Relaxed crystal structures

Cu2ZrSe3 (C2/m), relaxed in r2SCAN:
{"group": "C2/m", "cell": {"a": 19.278, "b": 3.878, "c": 6.866, "beta": 97.21}, "sites": [["Cu", "4i", 0.0458, 0, 0.1597], ["Cu", "4i", 0.29, 0, 0.5619], ["Zr", "4i", 0.3527, 0, 0.9558], ["Se", "4i", 0.0826, 0, 0.831], ["Se", "4i", 0.2459, 0, 0.2189], ["Se", "4i", 0.4154, 0, 0.6466]]}

Zr2CuSb3 (P-4m2), relaxed in r2SCAN:
{"group": "P-4m2", "cell": {"a": 3.926, "c": 8.633}, "sites": [["Zr", "2g", 0, 0.5, 0.2634], ["Cu", "1a", 0, 0, 0], ["Sb", "1b", 0.5, 0.5, 0], ["Sb", "2g", 0, 0.5, 0.6232]]}

Zr2CuSb3 (P21/m), no spin, relaxed in r2SCAN:
{"group": "P2_1/m", "cell": {"a": 7.781, "b": 4.012, "c": 8.741, "beta": 97.01}, "sites": [["Sb", "2e", 0.1856, 0.25, 0.0154], ["Cu", "2e", 0.5863, 0.25, -0.0563], ["Zr", "2e", 0.882, 0.25, 0.2415], ["Zr", "2e", 0.3679, 0.25, 0.317], ["Sb", "2e", 0.8791, 0.25, 0.5946], ["Sb", "2e", 0.3699, 0.25, 0.675]]}

ZrSn2 (Fddd), relaxed in r2SCAN:
{"group": "Fddd", "origin": 1, "cell": {"a": 9.666, "b": 5.686, "c": 9.954}, "sites": [["Zr", "8a", 0, 0, 0], ["Sn", "16e", 0.331, 0, 0]]}

ZrPdAu2 (Pmmn), relaxed in r2SCAN:
{"group": "Pmmn", "origin": 1, "cell": {"a": 5.73, "b": 4.84, "c": 5.044}, "sites": [["Zr", "2a", 0, 0, 0.6478], ["Pd", "2b", 0, 0.5, 0.3473], ["Au", "4f", 0.2537, 0, 0.1591]]}

ZrPtAu2 (Pmmn), relaxed in r2SCAN:
{"group": "Pmmn", "origin": 1, "cell": {"a": 5.62, "b": 4.883, "c": 5.126}, "sites": [["Zr", "2a", 0, 0, 0.6366], ["Pt", "2b", 0, 0.5, 0.3599], ["Au", "4f", 0.253, 0, 0.1463]]}

HfZrPd2Au4 (P2/c), relaxed in r2SCAN:
{"group": "P2/c", "cell": {"a": 7.476, "b": 5.04, "c": 7.474, "beta": 99.63}, "sites": [["Hf", "2e", 0, 0.3528, 0.25], ["Zr", "2f", 0.5, 0.6472, 0.25], ["Pd", "4g", 0.2476, 0.3491, -0.0004], ["Au", "4g", 0.8744, 0.1591, 0.877], ["Au", "4g", 0.3721, 0.1584, 0.3763]]}

ZrPdAgAu (Pmn21), relaxed in r2SCAN:
{"group": "Pmn2_1", "cell": {"a": 4.854, "b": 5.111, "c": 5.626}, "sites": [["Zr", "2a", 0, 0.6401, 0], ["Pd", "2a", 0, 0.6483, 0.4984], ["Au", "2a", 0, 0.1545, 0.2506], ["Ag", "2a", 0, 0.1459, 0.7447]]}

ZrNiAu2 (Pmmn), relaxed in r2SCAN:
{"group": "Pmmn", "origin": 1, "cell": {"a": 5.5, "b": 4.759, "c": 5.028}, "sites": [["Zr", "2a", 0, 0, 0.6411], ["Ni", "2b", 0, 0.5, 0.3497], ["Au", "4f", 0.2531, 0, 0.1593]]}

ZrPdCuAu (Pmn21), relaxed in r2SCAN:
{"group": "Pmn2_1", "cell": {"a": 4.741, "b": 4.97, "c": 5.505}, "sites": [["Zr", "2a", 0, 0.6426, 0], ["Pd", "2a", 0, 0.6533, 0.5048], ["Au", "2a", 0, 0.1417, 0.2541], ["Cu", "2a", 0, 0.1521, 0.7443]]}

Zr2Pd2CuAu3 (P21/m), relaxed in r2SCAN:
{"group": "P2_1/m", "cell": {"a": 11.245, "b": 4.803, "c": 5.003, "beta": 90.58}, "sites": [["Zr", "2e", 0.6274, 0.25, 0.6515], ["Zr", "2e", 0.1192, 0.25, 0.6423], ["Pd", "2e", 0.8857, 0.25, 0.6642], ["Pd", "2e", 0.3734, 0.25, 0.6511], ["Cu", "2e", -0.0023, 0.25, 0.1451], ["Au", "2e", 0.2418, 0.25, 0.1552], ["Au", "2e", 0.4975, 0.25, 0.1586], ["Au", "2e", 0.762, 0.25, 0.165]]}

Zr5Pd5Cu2Au8 (P2/c), relaxed in r2SCAN:
{"group": "P2/n", "cell": {"a": 12.233, "b": 5.021, "c": 11.161, "beta": 97.22}, "sites": [["Zr", "2e", 0.25, 0.6411, 0.25], ["Zr", "4g", 0.651, 0.6496, 0.052], ["Zr", "4g", 0.4531, 0.6434, 0.6508], ["Pd", "4g", 0.4457, 0.6517, 0.1461], ["Pd", "4g", 0.846, 0.6491, 0.9535], ["Pd", "2f", 0.25, 0.6517, 0.75], ["Cu", "4g", 0.2526, 0.843, 0.5012], ["Au", "4g", 0.6507, 0.8515, 0.3043], ["Au", "4g", 0.0593, 0.845, 0.0959], ["Au", "4g", 0.4466, 0.8423, 0.901], ["Au", "4g", 0.8491, 0.8531, 0.6931]]}
